Relaxed structures: amorphous Ge50Sb14S36

A learned potential made each cell by melting and quenching, and DFT then relaxed it at 0 K.

A cell of the glass, with its volume free (50 Ge, 36 S and 14 Sb atoms), relaxed in r2SCAN+rVV10:
100
Lattice="13.5797 0 0 0 13.5797 0 0 0 13.5797" pbc="T T T"
S 12.066 0.413 -0.001
S 8.32 1.046 0.063
Ge 5.749 6.653 0.148
S 8.059 7.095 0.237
Ge 6.267 0.045 0.439
Ge 10.212 3.981 0.391
Ge 1.069 4.991 0.497
Sb 10.619 11.974 0.492
Ge 12.223 5.211 1.196
S 11.313 7.331 1.218
Ge 3.139 9.397 1.441
Ge 6.616 11.335 1.626
S 4.262 11.521 1.8
Ge 13.146 1.617 1.855
S 1.461 6.823 2.092
S 5.686 1.425 2.167
Ge 7.922 1.561 2.249
Sb 8.479 4.122 2.458
S 0.124 13.045 2.567
Ge 5.361 6.355 2.683
Sb 13.561 9.562 3.005
Ge 11.749 11.671 2.963
S 4.075 4.538 3.237
S 4.375 8.318 3.191
S 11.223 1.766 3.31
Ge 7.33 9.218 3.312
S 9.62 9.988 3.362
S 8.332 13.245 3.422
Ge 12.391 5.132 3.66
Ge 2.213 5.594 3.805
S 2.934 0.669 4.03
Ge 10.395 3.738 4.295
S 0.672 3.983 4.258
Sb 7.536 6.55 4.29
Sb 4.318 12.182 4.256
Ge 10.406 13.412 4.282
Ge 12.569 7.467 4.575
Ge 1.107 13.188 4.692
S 6.467 10.084 5.285
Sb 1.624 10.653 5.26
S 7.143 2.577 5.505
Ge 10.148 9.997 5.545
S 10.427 7.643 5.551
Ge 6.274 0.409 5.959
Ge 2.261 6.667 6.077
S 0.043 0.883 6.217
Ge 9.233 2.657 6.272
Ge 12.432 10.739 6.278
S 0.089 7.197 6.529
Ge 10.019 0.32 6.705
S 3.493 8.448 6.699
Ge 8.058 10.386 6.841
Sb 6.196 6.684 6.892
S 4.521 1.441 7.264
Ge 12.216 13.028 7.291
Ge 3.3 12.927 7.415
S 2.592 4.986 7.51
Ge 7.948 12.814 7.573
S 4.854 11.333 7.891
Sb 10.485 7.015 8.039
S 9.14 3.957 8.123
Ge 8.034 8.22 8.153
Ge 6.925 4.495 8.381
Sb 12.26 9.261 8.53
Ge 5.199 2.706 9.036
Ge 2.844 8.515 8.951
Sb 1.14 10.783 9.066
S 1.326 2.537 9.355
Ge 2.505 6.074 9.568
S 2.447 13.138 9.609
Ge 12.875 3.759 9.717
Sb 10.229 1.467 9.982
S 0.15 6.031 10.047
Ge 5.691 11.194 10.032
Sb 12.394 13.098 9.959
Sb 10.613 10.844 10.243
Sb 8.168 12.946 10.307
Ge 3.199 3.635 10.408
Ge 7.125 7.974 10.424
Ge 4.853 8.89 10.448
S 6.312 1.449 10.597
Ge 7.121 5.531 10.729
S 10.438 6.884 11.204
Ge 3.819 12.329 11.232
Ge 1.053 1.258 11.385
Ge 0.856 10.364 11.678
S 13.061 3.167 12.034
S 1.837 8.317 12.069
Ge 4.751 0.786 12.183
S 5.56 4.899 12.274
Ge 0.367 6.64 12.273
Ge 9.034 5.504 12.351
Ge 8.45 9.049 12.364
Ge 12.049 10.319 12.448
Ge 10.96 2.151 12.454
S 3.145 2.404 12.465
Ge 11.87 7.869 12.712
S 2.223 11.759 12.795
Ge 4.649 8.813 12.981
S 6.499 10.24 13.101

A cell of the glass, with its volume free (50 Ge, 36 S and 14 Sb atoms), relaxed in r2SCAN+rVV10:
100
Lattice="13.5601 0 0 0 13.5601 0 0 0 13.5601" pbc="T T T"
S 6.903 10.937 0.021
Ge 6.628 8.553 0.237
Sb 3.314 11.165 0.446
S 9.774 2.425 0.491
Ge 4.191 8.618 0.469
S 10.296 12.276 0.467
S 0.898 10.606 0.615
S 6.595 5.715 0.779
Ge 11.069 10.173 1.36
Ge 1.138 1.89 1.634
S 13.277 3.732 1.646
S 12.996 0.397 1.742
Ge 10.116 6.398 1.98
Ge 8.136 7.984 2.142
S 2.875 5.721 2.171
Ge 7.319 11.827 2.254
Ge 0.329 11.982 2.301
Ge 6.822 2.348 2.369
S 11.959 7.435 2.709
Ge 3.878 7.67 2.699
S 8.992 10.013 2.769
Sb 10.497 2.494 2.948
S 5.007 1.021 3.018
S 5.443 10.483 2.967
S 12.144 11.075 3.311
S 9.497 4.748 3.414
S 2.153 12.778 3.375
S 8.454 1.404 3.742
Sb 6.263 6.987 3.824
Ge 1.945 2.584 3.942
Ge 5.96 4.235 3.852
Ge 3.504 4.497 3.959
Sb 2.129 9.075 4.227
Ge 3.719 11.294 4.192
S 13.384 3.08 4.86
Ge 11.86 8.296 4.88
Ge 0.428 5.422 5.037
Ge 5.001 1.072 5.286
Sb 9.21 7.93 5.462
S 2.778 1.67 5.847
Sb 7.613 10.304 5.907
S 4.761 12.376 5.89
S 12.495 0.113 6.096
Ge 6.391 3.353 6.145
S 11.994 6.169 6.078
Ge 5.894 8.295 6.088
Ge 3.438 5.58 6.222
Ge 3.476 8.045 6.216
Ge 0.291 1.819 6.938
Sb 9.048 3.607 6.869
S 1.47 4.88 7.072
Sb 13.399 9.859 7.129
S 9.306 13.164 7.306
Ge 8.863 6.277 7.521
Ge 6.511 6.824 7.956
Ge 12.479 7.434 7.966
Ge 11.444 13.147 8.004
Sb 5.009 4.616 8.112
S 6.191 0.596 8.198
Sb 2.147 8.661 8.394
S 2.496 13.069 8.473
Ge 7.434 10.464 8.572
S 9.551 9.75 9.124
Ge 7.867 12.854 9.083
S 8.504 2.952 9.202
S 11.744 4.644 9.276
Sb 0.899 6.292 9.341
Ge 10.549 6.631 9.31
Ge 4.391 0.23 9.489
S 11.907 1.325 9.459
Ge 6.026 8.664 9.593
Sb 12.471 11.229 9.715
Ge 1.623 2.395 10.232
Ge 10.479 3.05 10.232
Ge 1.399 12.296 10.306
S 3.989 2.182 10.421
Ge 3.737 8.866 10.484
S 7.77 6.004 10.853
S 5.116 12.342 11.014
Ge 8.752 0.057 11.283
Sb 13.4 8.406 11.315
Ge 9.428 9.36 11.371
Ge 3.264 11.083 11.385
Ge 11.324 13.403 11.437
Ge 7.364 8.104 11.519
S 4.46 5.444 11.579
Ge 10.942 7.482 11.636
S 1.023 0.509 11.713
S 6.945 3.116 12.221
Ge 3.24 7.16 12.27
Ge 11.462 2.19 12.446
S 1.774 3.517 12.359
Ge 8.892 11.489 12.479
Ge 8.137 4.999 12.821
Ge 13.046 4.209 12.99
Ge 2.795 1.559 13.168
Ge 10.589 5.526 13.243
Sb 0.782 6.719 13.324
Ge 7.698 1.279 13.549
Ge 5 4.145 13.469

A cell of the glass, with its volume free (50 Ge, 36 S and 14 Sb atoms), relaxed in r2SCAN+rVV10:
100
Lattice="13.4769 0 0 0 13.4769 0 0 0 13.4769" pbc="T T T"
Ge 2.675 7.841 0.144
Ge 4.082 4.308 0.169
Ge 0.122 2.185 0.542
S 0.405 5.768 0.465
S 13.236 11.923 0.707
Ge 1.305 0.084 0.81
S 10.265 5.592 0.927
Ge 5.466 13.434 1.146
Ge 5.575 2.537 1.384
Ge 8.164 6.161 1.482
S 3.873 6.266 1.546
S 12.454 8.358 1.827
Ge 10.508 9.486 2.052
Ge 1.642 9.482 2.24
Ge 10.418 2.269 2.306
Ge 10.068 13.261 2.406
Ge 7.15 4.148 2.556
Ge 13.452 5.15 2.589
S 3.993 10.049 2.674
S 3.823 2.622 2.927
Ge 8.666 8.06 3.004
Ge 4.158 12.282 3.039
Sb 12.951 2.632 3.067
Ge 2.271 5.745 3.206
S 8.094 12.608 3.264
Sb 1.784 0.002 3.456
S 8.943 3.267 3.635
Ge 0.424 11.231 3.727
Ge 12.863 7.261 3.787
Sb 11.194 11.373 3.896
S 7.185 9.399 3.959
S 1.697 7.84 4.051
Ge 5.063 8.331 4.204
S 6.207 5.048 4.466
Ge 6.91 0.723 4.602
S 9.703 6.8 4.566
Ge 4.564 3.606 4.786
S 5.125 12.614 5.053
S 2.641 4.709 5.181
Sb 11.3 8.334 5.746
S 11.864 4.112 5.773
S 12.816 0.837 5.99
S 1.027 10.863 5.957
S 4.553 9.22 6.284
S 4.856 2.203 6.468
Ge 6.178 10.883 6.513
S 7.463 0.244 6.916
Sb 8.594 3.333 6.853
Ge 11.63 5.987 7.047
Ge 0.452 12.692 7.081
Sb 7.407 7.374 7.175
S 9.11 9.42 7.282
Sb 9.745 12.932 7.306
Ge 12.386 2.61 7.425
Ge 3.48 6.071 7.389
S 2.18 0.413 7.718
Ge 6.222 3.156 8.045
S 0.113 6.193 8.111
S 5.664 5.426 8.241
S 2.86 3.985 8.324
Ge 12.882 9.502 8.323
Sb 9.358 5.636 8.379
Ge 0.688 4.041 8.68
Sb 10.148 1.953 8.784
S 12.729 11.848 8.795
Ge 5.259 11.57 8.942
Ge 3.164 7.998 9.289
Ge 3.107 12.742 9.432
Ge 9.11 9.643 9.571
Ge 6.994 8.16 9.7
Ge 9.151 12.155 9.797
S 11.202 8.744 10.007
S 1.214 9.229 9.956
Ge 4.988 9.454 10.213
Sb 6.054 1.993 10.532
Ge 6.803 12.836 10.461
Ge 1.339 11.469 10.673
S 12.365 0.931 10.863
Sb 3.264 1.431 10.96
Sb 8.602 4.325 11.001
Ge 0.915 4.731 11.027
S 12.009 4.618 11.265
Ge 6.792 6.233 11.299
Ge 2.611 6.664 11.307
S 4.538 5.237 11.517
Ge 10.956 12.652 11.495
Ge 12.778 11.085 12.124
Ge 10.298 6.277 12.184
Ge 11.821 2.577 12.327
Ge 12.018 8.614 12.361
S 2.943 11.091 12.583
Sb 4.879 9.464 12.898
Sb 7.125 11.999 13.063
Ge 3.457 13.301 13.099
S 7.825 3.25 13.203
Ge 1.599 3.926 13.241
S 7.084 7.276 13.289
S 10.098 9.718 13.316
Ge 9.542 13.139 13.449
Ge 9.691 2.099 13.461

A cell of the glass, with its volume free (50 Ge, 36 S and 14 Sb atoms), relaxed in r2SCAN+rVV10:
100
Lattice="13.422 0 0 0 13.422 0 0 0 13.422" pbc="T T T"
S 5.051 8.971 0.124
Sb 2.712 2.795 0.242
S 2.604 11.778 0.171
Ge 8.57 10.877 0.301
Ge 5.353 3.596 0.458
S 11.573 5.42 0.493
S 5.734 5.839 0.642
Ge 12.194 12.263 0.984
S 10.666 0.513 1.101
S 1.379 4.693 1.176
Ge 7.196 1.886 1.31
Ge 3.173 9.153 1.393
Ge 6.5 9.997 1.557
Ge 8.594 13.111 1.58
Ge 12.567 3.576 1.703
Sb 9.117 6.578 1.959
Ge 0.002 7.867 2.401
Ge 3.041 11.431 2.517
S 8.505 3.283 2.596
S 5.412 11.624 2.66
Sb 2.37 1.101 2.761
Ge 5.579 6.364 2.835
S 10.31 10.034 3.006
Sb 5.308 1.543 3.102
Ge 7.271 8.199 3.065
S 3.617 7.616 3.211
Ge 11.031 7.897 3.226
Ge 12.208 11.262 3.329
S 0.579 9.838 3.426
S 12.33 4.847 3.686
S 0.075 1.131 3.815
S 8.684 12.941 3.858
Ge 1.614 6.604 3.964
Sb 2.578 3.98 4.117
Sb 5.369 4.191 4.478
Ge 6.698 0.047 4.788
Ge 8.647 2.929 4.802
S 10.534 1.916 5.263
Ge 7.134 9.175 5.319
S 8.642 5.119 5.424
Ge 11.939 3.629 5.539
S 3.375 0.679 5.702
Ge 11.089 7.774 5.744
Ge 12.155 11.355 5.836
Ge 0.209 1.907 5.974
S 3.8 10.871 5.982
S 7.184 1.868 6.133
Ge 6.127 11.335 6.125
Ge 1.465 7.801 6.199
Sb 5.53 7.289 6.3
Ge 2.479 2.673 6.482
Ge 10.597 5.46 6.538
Ge 9.26 9.201 6.599
Ge 12.902 9.141 6.725
S 10.07 11.356 6.681
Ge 3.54 8.86 7.1
Ge 2.371 12.644 7.137
Ge 13.302 13.14 7.061
S 0.977 5.928 7.378
Ge 4.325 3.657 7.97
Ge 6.775 11.271 8.603
S 8.039 13.154 8.623
S 13.166 3.366 8.707
Ge 6.539 7.385 8.744
Ge 9.721 4.901 8.806
S 4.855 1.482 8.912
S 9.654 2.626 8.903
S 7.415 5.193 9.071
Sb 8.492 9.129 9.195
Sb 12.595 8.929 9.422
Ge 3.252 13.129 9.387
Ge 12.562 13.162 9.403
Ge 1.833 6.452 9.502
Ge 3.591 9.32 9.536
Ge 11.71 2.046 9.69
S 3.021 4.407 9.727
Sb 10.875 11.192 10.012
Ge 4.809 11.356 10.114
S 4.875 7.514 10.283
S 10.815 5.875 10.478
Ge 1.204 3.152 10.609
Ge 1.356 9.948 10.709
Ge 1.154 12.553 10.687
Sb 8.439 0.481 10.92
Ge 5.977 1.719 10.925
S 0.503 5.373 11.25
S 5.604 3.881 11.563
Ge 7.409 5.53 11.63
S 7.571 11.709 11.781
S 11.869 2.453 11.918
Ge 10.75 4.38 12.163
S 4.649 0.774 12.428
S 8.666 3.719 12.392
Ge 5.152 11.845 12.629
Ge 2.248 5.95 12.76
Ge 10.982 10.837 12.773
Sb 8.93 8.109 12.898
S 11.35 8.607 12.894
Sb 0.918 0.094 13.214
Sb 1.05 8.384 13.345

A cell of the glass, with its volume free (50 Ge, 36 S and 14 Sb atoms), relaxed in r2SCAN+rVV10:
100
Lattice="13.4144 0 0 0 13.4144 0 0 0 13.4144" pbc="T T T"
S 6.242 0.216 0.208
S 2.621 8.815 0.164
Ge 2.672 12.514 0.182
S 1.378 2.68 0.3
S 6.007 10.17 0.348
Sb 5.243 4.966 0.917
S 12.428 8.956 1.201
Ge 4.993 12.051 1.186
S 0.695 6.034 1.257
Ge 1.302 0.743 1.462
Ge 10.597 7.486 1.54
Ge 12.165 1.03 1.648
Ge 2.436 4.609 1.962
S 11.26 3.037 2.125
Ge 7.577 1.81 2.17
S 8.717 5.379 2.287
S 9.287 8.984 2.595
Ge 1.676 7.956 2.67
Ge 6.681 6.567 3.017
S 11.174 12.932 2.985
S 2.499 0.608 3.341
Ge 3.968 2.413 3.291
S 0.723 11.289 3.276
S 8.003 11.712 3.417
S 3.325 6.33 3.504
Ge 11.733 6.36 3.462
Ge 9.088 0.297 3.578
Ge 12.208 9.917 3.6
Ge 5.834 12.331 3.561
S 1.141 3.634 3.715
Ge 8.015 3.717 3.72
Ge 12.397 4.005 3.819
S 5.99 1.182 3.904
S 3.408 9.587 4.039
Ge 8.473 7.736 4.348
S 13.264 7.767 4.387
S 6.249 4.85 4.554
Ge 5.502 8.922 4.812
S 10.182 6.442 5.128
Ge 1.959 10.911 5.106
Ge 3.49 3.119 5.718
Ge 5.54 11.279 5.801
Sb 2.701 5.715 5.852
S 3.476 12.551 5.944
Sb 9.149 3.295 6.147
Ge 11.806 3.295 6.131
S 8.239 9.069 6.205
Sb 9.347 0.439 6.318
Sb 12.908 0.828 6.467
Sb 11.341 10.461 6.607
Sb 5.176 6.962 6.737
Ge 0.544 10.495 7.064
Ge 1.787 2.098 7.233
S 5.282 2.955 7.179
Ge 7.055 12.746 7.289
S 1.049 8.301 7.36
Sb 11.48 7.731 7.704
Ge 12.44 5.014 7.797
S 4.346 8.969 7.9
Ge 2.987 0.071 8.04
Ge 8.788 7.697 7.972
Ge 5.393 0.962 8.2
Sb 7.952 5.099 8.198
Ge 1.239 11.956 8.909
Ge 10.839 11.475 9.049
Ge 8.306 11.438 9.14
Ge 10.399 4.654 9.23
Sb 12.576 0.23 9.31
Sb 0.914 3.672 9.301
Sb 2.901 5.826 9.34
Ge 1.359 8.034 9.593
Ge 7.635 9.078 9.717
S 10.356 2.469 9.893
Ge 5.147 8.587 9.996
S 6.334 1.785 10.109
Ge 12.375 7.904 10.222
Ge 2.128 10.262 10.425
Ge 5.082 3.837 10.518
S 4.325 10.641 10.624
S 6.639 5.603 10.977
Ge 11.211 9.901 11.011
Ge 11.101 5.978 11.18
S 8.276 12.502 11.206
Ge 5.814 13.093 11.336
S 3.072 0.238 11.675
Ge 2.696 2.525 11.843
Ge 8.967 9.085 11.791
S 3.034 5.752 11.894
Ge 10.709 2.807 12.087
Ge 5.055 7.022 12.248
S 12.226 4.424 12.374
Ge 1.197 7.186 12.68
Ge 1.473 10.577 12.74
S 4.916 3.055 12.778
Ge 9.511 6.908 12.774
S 11.403 0.812 12.888
S 8.613 3.057 12.867
Ge 7.794 5.15 13.223
Sb 12.253 11.009 13.246
Sb 8.256 11.119 13.399

A cell of the glass, with its volume free (50 Ge, 36 S and 14 Sb atoms), relaxed in r2SCAN+rVV10:
100
Lattice="13.6149 0 0 0 13.6149 0 0 0 13.6149" pbc="T T T"
Ge 10.415 2.646 0.059
S 4.713 5.393 0.285
S 12.735 11.323 0.388
Sb 3.362 1.677 0.582
Sb 2.347 5.854 0.997
Ge 5.598 9.262 1.072
Ge 13.039 13.462 1.052
Ge 8.388 5.931 1.234
S 11.696 4.608 1.287
Ge 6 6.776 1.505
Ge 9.281 12.747 1.588
Ge 10.964 0.876 1.752
Ge 9.211 3.665 2.013
Ge 12.013 7.736 2.013
S 9.508 7.773 2.058
Ge 1.455 0.646 2.221
S 5.435 12.9 2.181
S 7.067 2.396 2.318
Ge 11.937 10.369 2.272
S 2.826 7.841 2.557
S 9.761 10.956 2.849
Ge 7.373 0.11 2.889
Ge 4.862 10.791 3.013
Sb 0.161 2.824 3.294
Sb 2.643 4.159 3.353
Sb 2.123 12.019 3.468
Ge 5.97 6.035 3.902
Ge 13.179 11.493 4.131
Ge 10.543 1.107 4.212
Ge 9.853 6.783 4.207
Sb 5.81 3.329 4.294
Ge 2.583 6.625 4.409
Sb 10.357 3.79 4.464
S 6.479 10.434 4.692
S 7.687 7.061 4.947
Sb 8.622 13.134 5.218
Ge 12.342 13.532 5.348
S 4.532 6.675 5.539
Ge 8.01 3.704 5.737
Sb 0.801 1.599 5.783
Ge 0.814 7.703 5.831
Ge 12.9 9.716 5.79
S 12.995 5.977 5.929
Sb 10.319 8.963 5.948
S 4.726 13.453 5.886
Ge 2.271 12.779 6.09
S 3.344 10.139 6.189
Ge 5.288 11.259 6.335
Ge 8.016 1.548 6.863
Ge 11.516 7.011 7.303
S 4.491 2.898 7.456
Ge 5.726 1.003 7.64
Ge 8.061 5.409 7.578
Ge 12.021 12.913 7.706
Sb 12.896 3.095 7.757
S 10.288 5.199 7.875
Ge 13.378 10.875 7.892
S 1.64 7.806 7.95
Ge 2.084 10.028 8.094
S 7.237 7.46 8.154
S 6.286 11.002 8.284
S 10.075 11.952 8.487
S 9.337 1.713 8.682
Sb 1.553 4.559 8.713
Ge 8.926 9.166 8.733
Ge 13.19 0.883 9.168
S 4.418 6.074 9.174
Ge 5.163 4.041 9.278
Sb 2.181 0.419 9.388
Ge 6.288 12.982 9.448
Ge 12.416 7.791 9.506
S 7.393 4.356 9.592
Ge 8.814 13.417 9.761
S 3.273 10.264 9.918
S 10.149 7.585 10.171
Ge 6.431 6.641 10.338
Sb 12.628 10.273 10.364
Ge 0.228 6.049 10.484
Ge 2.299 2.811 10.645
S 12.046 0.798 11.096
S 4.548 2.925 11.061
S 7.603 9.491 11.095
S 12.324 4.577 11.377
Ge 1.498 10.375 11.393
S 2.017 6.878 11.517
Ge 1.659 12.849 11.694
Ge 5.671 12.736 11.898
Ge 9.004 0.464 12.223
Ge 9.568 8.627 12.25
S 6.776 0.951 12.546
Ge 0.105 0.953 12.624
S 9.123 6.037 12.669
Ge 1.386 3.049 12.948
S 4.227 9.186 12.913
Ge 6.879 10.724 12.899
Ge 11.426 5.736 13.035
S 3.571 12.973 13.016
S 9.019 11.833 13.116
Ge 1.879 8.642 13.191
S 12.307 7.77 13.266
